Relaxed surfaces of Ba2Sc2O5 (Pbam)

Miller indices refer to the conventional cell with roughly a = 6.0 Å, b = 11.8 Å, c = 4.0 Å. A slab's termination, or an adsorbate's site, needn't be the most stable one. Unless it was free, the lattice is the bulk crystal's, which may come from another functional.

A (010) slab (4 Ba, 10 O and 4 Sc atoms), relaxed in r2SCAN with the first 8 atoms held:
18
Lattice="3.9967 0 0 0 5.9672 0 0 0 27.4174" pbc="T T F"
O 0 4.134 11.923
Ba 0 1.399 12.249
Sc 1.998 4.556 12.322
O 1.998 2.863 13.614
O 1.998 5.847 13.804
Sc 1.998 1.573 15.095
Ba 0 4.382 15.168
O 0 1.151 15.495
O 0 1.076 8.649
Sc 1.998 1.258 9.233
Ba 0 4.316 9.453
O 1.998 2.901 10.187
O 1.998 5.922 10.701
O 1.998 2.938 16.716
O 1.998 5.885 17.23
Ba 0 1.333 17.965
Sc 1.998 4.242 18.185
O 0 4.059 18.768

A (110) slab (8 Ba, 20 O and 8 Sc atoms), relaxed in r2SCAN:
36
Lattice="3.9967 0 0 0 13.2294 0 0 0 25.4492" pbc="T T F"
O 0 9.473 7.875
Sc 1.998 10.012 8.204
Ba 0 3.436 8.455
O 1.998 5.364 8.822
O 1.998 11.824 8.841
O 0 0.929 8.994
Sc 1.998 0.568 9.414
Ba 0 7.337 9.465
O 1.998 2.707 10.032
O 1.998 9.172 10.025
Ba 0 11.295 10.619
Sc 1.998 4.753 10.668
O 0 4.531 11.14
O 1.998 13.2 11.328
O 1.998 6.636 11.569
Ba 0 1.937 11.934
Sc 1.998 8.53 12.054
O 0 9.072 12.201
O 0 12.232 13.248
Sc 1.998 12.774 13.395
Ba 0 6.138 13.515
O 1.998 1.439 13.881
O 1.998 8.104 14.121
O 0 3.543 14.309
Sc 1.998 3.322 14.781
Ba 0 10.009 14.83
O 1.998 5.368 15.417
O 1.998 12.132 15.425
Ba 0 0.738 15.985
Sc 1.998 7.507 16.035
O 0 7.146 16.456
O 1.998 2.71 16.627
O 1.998 9.48 16.608
Ba 0 4.638 16.994
Sc 1.998 11.292 17.245
O 0 11.831 17.574

A (100) slab (8 Ba, 20 O and 8 Sc atoms), relaxed in r2SCAN:
36
Lattice="3.9967 0 0 0 11.8072 0 0 0 28.4168" pbc="T T F"
O 0 6.977 7.85
Sc 1.998 7.379 8.384
Ba 0 4.44 8.633
O 1.998 5.826 9.643
O 1.998 8.722 9.745
O 1.998 2.945 9.839
O 0 10.684 10.975
Ba 0 7.495 11.148
Sc 1.998 4.309 11.223
Sc 1.998 10.236 11.171
Ba 0 1.451 11.365
O 0 4.759 11.477
O 1.998 8.835 12.602
O 1.998 0.078 12.692
O 1.998 3.077 12.865
O 0 7.097 13.865
Ba 0 10.356 13.995
Sc 1.998 1.595 14.15
Sc 1.998 7.499 14.267
Ba 0 4.452 14.421
O 0 1.194 14.551
O 1.998 8.98 15.552
O 1.998 5.982 15.725
O 1.998 2.931 15.815
O 0 10.662 16.94
Ba 0 7.355 17.052
Sc 1.998 4.332 17.245
Sc 1.998 10.213 17.194
Ba 0 1.591 17.268
O 0 4.78 17.442
O 1.998 8.849 18.578
O 1.998 2.819 18.672
O 1.998 11.73 18.774
Ba 0 10.343 19.784
Sc 1.998 1.475 20.032
O 0 1.073 20.566

A (210) slab (16 Ba, 40 O and 16 Sc atoms), relaxed in r2SCAN with the first 32 atoms held:
72
Lattice="3.9967 0 0 0 24.3567 0 0 0 29.7086" pbc="T T F"
Sc 1.998 10.55 12.209
O 1.998 2.924 12.514
Sc 1.998 19.654 12.819
Ba 0 7.589 12.97
O 1.998 12.303 13.097
O 0 20.145 13.131
O 1.998 24.297 13.144
Sc 1.998 4.787 13.499
Ba 0 16.937 13.685
O 0 14.254 13.915
O 0 4.503 14.006
O 1.998 9.378 13.961
Ba 0 1.82 14.236
Sc 1.998 13.97 14.423
O 1.998 6.454 14.824
O 1.998 18.817 14.777
O 0 22.969 14.791
Ba 0 11.168 14.951
Sc 1.998 23.46 15.102
O 1.998 15.833 15.407
Sc 1.998 8.207 15.712
Ba 0 20.498 15.863
O 1.998 0.855 15.99
O 0 8.697 16.023
O 1.998 12.85 16.036
Sc 1.998 17.696 16.391
Ba 0 5.49 16.578
O 0 2.806 16.808
O 0 17.412 16.898
O 1.998 22.288 16.853
Ba 0 14.729 17.128
Sc 1.998 2.523 17.315
O 0 12.825 8.078
Ba 0 15.456 8.163
Sc 1.998 12.562 8.701
O 0 21.472 8.943
O 1.998 17.256 8.955
Sc 1.998 21.935 9.392
O 1.998 14.414 9.493
Ba 0 19.056 10.02
O 1.998 11.633 10.357
O 1.998 23.557 10.408
Sc 1.998 16.274 10.629
O 0 15.921 11.005
O 1.998 20.701 10.977
O 0 1.442 11.092
Ba 0 3.963 11.072
Sc 1.998 0.97 11.438
Ba 0 13.156 11.379
O 1.998 5.78 11.843
O 1.998 17.893 11.923
O 0 10.057 12.071
Ba 0 22.647 12.066
O 1.998 19.526 17.489
O 1.998 7.306 17.661
O 0 11.536 17.781
Sc 1.998 12.022 17.941
Ba 0 24 17.868
O 1.998 4.36 18.34
Sc 1.998 21.103 18.502
Ba 0 8.942 18.743
O 0 21.639 18.938
O 1.998 1.536 18.983
O 1.998 13.671 18.951
Sc 1.998 6.282 19.381
O 0 5.859 19.74
Ba 0 3.288 19.751
O 1.998 10.933 19.82
O 1.998 8.095 20.406
Ba 0 12.519 20.492
Sc 1.998 9.719 21.41
O 0 10.24 21.831
